Relaxed structures: F-43m TiNiSn(100) on Fm-3m MgSe(100)

4 cells of TiNiSn(100) on 5 of MgSe(100), with [01-1] along [01-3]; the film is strained by +3.4% and +3.4% in the plane and −1.8% along its normal. The learned potential PET-MAD placed the film on the substrate, for up to three pairs of terminations. DFT then relaxed up to 6 Å on each side of the interface, with the rest of the substrate held and the rest of the film rigid, and the same atoms of each slab alone.

The interface (35 Mg, 32 Ni, 35 Se, 32 Sn and 32 Ti atoms), relaxed in r2SCAN+rVV10:
166
Lattice="3.8544 7.7089 0 -7.7089 3.8544 0 0 0 56" pbc="T T F"
Se -1.921 1.92 7.591
Se -5.775 5.774 7.591
Se -1.921 5.774 7.591
Se 1.933 5.774 7.591
Se -1.921 9.629 7.591
Mg -3.849 3.851 7.804
Mg 0.005 3.851 7.804
Mg -3.849 7.705 7.804
Mg 0.005 7.705 7.804
Mg -3.849 11.56 7.804
Mg -1.926 1.928 10.328
Mg -5.781 5.783 10.328
Mg -1.926 5.783 10.328
Mg 1.928 5.783 10.328
Mg -1.926 9.637 10.328
Se -3.856 3.852 10.434
Se -0.002 3.852 10.434
Se -3.856 7.706 10.434
Se -0.002 7.706 10.434
Se 3.853 7.706 10.434
Mg 0 0 13.122
Se -1.927 1.927 13.122
Mg -3.854 3.854 13.122
Mg 0 3.854 13.122
Se -5.782 5.782 13.122
Se -1.927 5.782 13.122
Se 1.927 5.782 13.122
Mg -3.854 7.709 13.122
Mg 0 7.709 13.122
Se -1.927 9.636 13.122
Se 0 0 15.848
Mg -1.927 1.927 15.848
Se -3.854 3.854 15.848
Se 0 3.854 15.848
Mg -5.782 5.782 15.848
Mg -1.927 5.782 15.848
Mg 1.927 5.782 15.848
Se -3.854 7.709 15.848
Se 0 7.709 15.848
Mg -1.927 9.636 15.848
Mg 0 0 18.573
Se -1.927 1.927 18.573
Mg -3.854 3.854 18.573
Mg 0 3.854 18.573
Se -5.782 5.782 18.573
Se -1.927 5.782 18.573
Se 1.927 5.782 18.573
Mg -3.854 7.709 18.573
Mg 0 7.709 18.573
Se -1.927 9.636 18.573
Mg -1.926 1.874 21.28
Se -3.841 3.82 21.324
Se -0.035 3.815 21.287
Mg -5.776 5.794 21.297
Mg -1.929 5.785 21.278
Mg 1.917 5.775 21.296
Se -0.016 7.749 21.324
Se -3.824 7.754 21.287
Mg -1.931 9.694 21.281
Se -0.001 0.002 21.376
Se -1.931 5.787 23.932
Mg -0.116 3.784 23.952
Mg -3.844 4.001 24.024
Se 1.858 5.742 23.973
Se -5.722 5.832 23.974
Mg -0.02 7.574 24.024
Mg -3.748 7.79 23.952
Se -1.921 1.795 24.226
Se -1.946 9.78 24.226
Mg -0.007 0.006 24.367
Ni 1.922 3.861 25.619
Ni -3.861 1.934 25.718
Ti -1.918 1.017 26.997
Sn 0.9 1.948 27.025
Sn -4.77 9.63 27.025
Ti -1.95 10.56 26.997
Sn -2.931 3.936 27.054
Ti -0.042 4.852 27.078
Ti -3.829 6.726 27.079
Sn -0.939 7.641 27.054
Ni -0.997 2.93 28.492
Ni -4.887 4.837 28.492
Ni 1.017 6.74 28.492
Ni -2.873 8.647 28.492
Sn -1.926 0.973 29.915
Ti 0.941 1.947 29.948
Ti -2.923 3.854 29.949
Sn -0.005 4.834 29.935
Sn -3.865 6.742 29.936
Ti -0.947 7.723 29.949
Ti -4.811 9.629 29.948
Sn -1.944 10.604 29.915
Ni -0.008 0.007 31.371
Ni -3.862 1.934 31.371
Ni 1.919 3.861 31.371
Ni -1.935 5.788 31.371
Ti -1.935 0.97 32.819
Sn 0.956 1.934 32.819
Ti -5.789 2.897 32.819
Sn -2.898 3.861 32.819
Ti -0.008 4.825 32.819
Sn 2.883 5.788 32.819
Ti -3.862 6.752 32.819
Sn -0.971 7.716 32.819
Ni -0.971 2.897 34.266
Ni -4.826 4.825 34.266
Ni 0.956 6.752 34.266
Ni -2.899 8.679 34.266
Sn -1.935 0.97 35.714
Ti 0.956 1.934 35.714
Sn -5.789 2.897 35.714
Ti -2.898 3.861 35.714
Sn -0.008 4.825 35.714
Ti 2.883 5.788 35.714
Sn -3.862 6.752 35.714
Ti -0.971 7.716 35.714
Ni -0.008 0.007 37.161
Ni -3.862 1.934 37.161
Ni 1.919 3.861 37.161
Ni -1.935 5.788 37.161
Ti -1.935 0.97 38.609
Sn 0.956 1.934 38.609
Ti -5.789 2.897 38.609
Sn -2.898 3.861 38.609
Ti -0.008 4.825 38.609
Sn 2.883 5.788 38.609
Ti -3.862 6.752 38.609
Sn -0.971 7.716 38.609
Ni -0.971 2.897 40.056
Ni -4.826 4.825 40.056
Ni 0.956 6.752 40.056
Ni -2.899 8.679 40.056
Sn -1.935 0.97 41.504
Ti 0.956 1.934 41.504
Sn -5.789 2.897 41.504
Ti -2.898 3.861 41.504
Sn -0.008 4.825 41.504
Ti 2.883 5.788 41.504
Sn -3.862 6.752 41.504
Ti -0.971 7.716 41.504
Ni -0.008 0.007 42.952
Ni -3.862 1.934 42.952
Ni 1.919 3.861 42.952
Ni -1.935 5.788 42.952
Ti -1.936 0.971 44.421
Sn 0.955 1.933 44.366
Ti -5.788 2.898 44.42
Sn -2.897 3.863 44.367
Ti -0.006 4.826 44.42
Sn 2.885 5.79 44.367
Ti -3.863 6.753 44.421
Sn -0.972 7.714 44.366
Ni -0.97 2.901 45.842
Ni -4.825 4.827 45.842
Ni 0.957 6.755 45.842
Ni -2.897 8.683 45.842
Ti 0.908 1.841 47.166
Ti -2.847 3.962 47.168
Ti 2.934 5.889 47.168
Ti -1.019 7.623 47.166
Sn -2.074 1.044 47.402
Sn -5.65 2.833 47.402
Sn 0.132 4.761 47.402
Sn -4.001 6.825 47.402
Ni -0.008 0.01 48.396
Ni -1.935 5.791 48.396

The strained slab of F-43m TiNiSn(100) alone (32 Ni, 32 Sn and 32 Ti atoms), relaxed in r2SCAN+rVV10:
96
Lattice="3.8544 7.7089 0 -7.7089 3.8544 0 0 0 35.84" pbc="T T F"
Ni -3.863 1.934 6.69
Ni 1.919 3.861 6.69
Sn 0.88 1.789 7.7
Sn -2.827 4.01 7.699
Sn 2.955 5.937 7.699
Sn -1.047 7.57 7.7
Ti -2.036 1.023 7.896
Ti -5.692 2.85 7.896
Ti 0.091 4.778 7.896
Ti -3.964 6.804 7.896
Ni -0.974 2.899 9.271
Ni -4.828 4.826 9.272
Ni 0.954 6.753 9.271
Ni -2.901 8.681 9.272
Sn -1.93 0.968 10.716
Ti 0.961 1.947 10.666
Sn -5.797 2.901 10.717
Ti -2.906 3.85 10.666
Sn -0.015 4.828 10.717
Ti 2.876 5.777 10.666
Sn -3.857 6.75 10.716
Ti -0.966 7.729 10.666
Ni -0.008 0.008 12.13
Ni -3.863 1.935 12.13
Ni 1.919 3.863 12.13
Ni -1.935 5.79 12.13
Ti -1.935 0.972 13.578
Sn 0.955 1.935 13.578
Ti -5.79 2.899 13.578
Sn -2.899 3.863 13.578
Ti -0.008 4.826 13.578
Sn 2.883 5.79 13.578
Ti -3.863 6.753 13.578
Sn -0.972 7.717 13.578
Ni -0.972 2.899 15.025
Ni -4.826 4.826 15.025
Ni 0.956 6.753 15.025
Ni -2.899 8.681 15.025
Sn -1.935 0.972 16.473
Ti 0.955 1.935 16.473
Sn -5.79 2.899 16.473
Ti -2.899 3.863 16.473
Sn -0.008 4.826 16.473
Ti 2.883 5.79 16.473
Sn -3.863 6.753 16.473
Ti -0.972 7.717 16.473
Ni -0.008 0.008 17.921
Ni -3.863 1.935 17.921
Ni 1.919 3.863 17.921
Ni -1.935 5.79 17.921
Ti -1.935 0.972 19.368
Sn 0.955 1.935 19.368
Ti -5.79 2.899 19.368
Sn -2.899 3.863 19.368
Ti -0.008 4.826 19.368
Sn 2.883 5.79 19.368
Ti -3.863 6.753 19.368
Sn -0.972 7.717 19.368
Ni -0.972 2.899 20.816
Ni -4.826 4.826 20.816
Ni 0.956 6.753 20.816
Ni -2.899 8.681 20.816
Sn -1.935 0.972 22.263
Ti 0.955 1.935 22.263
Sn -5.79 2.899 22.263
Ti -2.899 3.863 22.263
Sn -0.008 4.826 22.263
Ti 2.883 5.79 22.263
Sn -3.863 6.753 22.263
Ti -0.972 7.717 22.263
Ni -0.008 0.008 23.711
Ni -3.863 1.935 23.711
Ni 1.919 3.863 23.711
Ni -1.935 5.79 23.711
Sn 0.955 1.934 25.125
Sn -2.898 3.864 25.126
Sn 2.884 5.792 25.126
Sn -0.972 7.716 25.125
Ti -1.936 0.972 25.18
Ti -5.789 2.9 25.179
Ti -0.007 4.827 25.179
Ti -3.864 6.754 25.18
Ni -0.97 2.902 26.601
Ni -4.825 4.829 26.601
Ni 0.956 6.756 26.601
Ni -2.898 8.684 26.601
Ti 0.908 1.842 27.925
Ti -2.848 3.963 27.927
Ti 2.934 5.891 27.927
Ti -1.02 7.624 27.925
Sn -2.075 1.045 28.161
Sn -5.65 2.835 28.161
Sn 0.132 4.762 28.161
Sn -4.002 6.827 28.161
Ni -0.008 0.011 29.156
Ni -1.935 5.793 29.156
